Relaxed structures: SrAl2C2

In SrAl2C2, every Sr atom was replaced by Ca or Ba. Each began in the structure of SrAl2C2, and the atoms and the lattice relaxed within its symmetry.

SrAl2C2 (P-3m1), relaxed in LDA (GPAW):
{"group": "P-3m1", "cell": {"a": 3.483, "c": 6.493}, "sites": [["Al", "2d", "1/3", "2/3", 0.371], ["C", "2d", "1/3", "2/3", 0.7006], ["Sr", "1a", 0, 0, 0]]}

SrAl2C2 (P-3m1), relaxed in r2SCAN+SOC (our DFT code):
{"group": "P-3m1", "cell": {"a": 3.519, "c": 6.584}, "sites": [["Al", "2d", "1/3", "2/3", 0.3732], ["C", "2d", "1/3", "2/3", 0.6987], ["Sr", "1a", 0, 0, 0]]}

CaAl2C2 (P-3m1), relaxed in r2SCAN+SOC (our DFT code):
{"group": "P-3m1", "cell": {"a": 3.461, "c": 6.249}, "sites": [["Al", "2d", "1/3", "2/3", 0.3651], ["C", "2d", "1/3", "2/3", 0.7108], ["Ca", "1a", 0, 0, 0]]}

BaAl2C2 (P-3m1), relaxed in PBEsol (our DFT code):
{"group": "P-3m1", "cell": {"a": 3.534, "c": 6.932}, "sites": [["Al", "2d", "1/3", "2/3", 0.3771], ["Ba", "1a", 0, 0, 0], ["C", "2d", "1/3", "2/3", 0.6876]]}

BaAl2C2 (P-3m1), relaxed in LDA (GPAW):
{"group": "P-3m1", "cell": {"a": 3.511, "c": 6.919}, "sites": [["Al", "2d", "1/3", "2/3", 0.3772], ["Ba", "1a", 0, 0, 0], ["C", "2d", "1/3", "2/3", 0.6856]]}

BaAl2C2 (P-3m1), relaxed in r2SCAN+SOC (our DFT code):
{"group": "P-3m1", "cell": {"a": 3.553, "c": 6.988}, "sites": [["Al", "2d", "1/3", "2/3", 0.38], ["Ba", "1a", 0, 0, 0], ["C", "2d", "1/3", "2/3", 0.686]]}

BaAl2C2 (P-3m1), held on the lattice of SrAl2C2, relaxed in r2SCAN (our DFT code):
{"group": "P-3m1", "cell": {"a": 3.519, "c": 6.584}, "sites": [["Al", "2d", "1/3", "2/3", 0.3782], ["Ba", "1a", 0, 0, 0], ["C", "2d", "1/3", "2/3", 0.6907]]}

BaAl2C2 (P-3m1), held on the lattice of SrAl2C2, relaxed in PBEsol (our DFT code):
{"group": "P-3m1", "cell": {"a": 3.509, "c": 6.535}, "sites": [["Al", "2d", "1/3", "2/3", 0.3753], ["Ba", "1a", 0, 0, 0], ["C", "2d", "1/3", "2/3", 0.6925]]}

BaAl2C2 (P-3m1), held on the lattice of SrAl2C2, relaxed in LDA (GPAW):
{"group": "P-3m1", "cell": {"a": 3.483, "c": 6.493}, "sites": [["Al", "2d", "1/3", "2/3", 0.3751], ["Ba", "1a", 0, 0, 0], ["C", "2d", "1/3", "2/3", 0.691]]}

BaAl2C2 (P-3m1), held on the lattice of SrAl2C2, relaxed in r2SCAN+SOC (our DFT code):
{"group": "P-3m1", "cell": {"a": 3.519, "c": 6.584}, "sites": [["Al", "2d", "1/3", "2/3", 0.3781], ["Ba", "1a", 0, 0, 0], ["C", "2d", "1/3", "2/3", 0.6909]]}
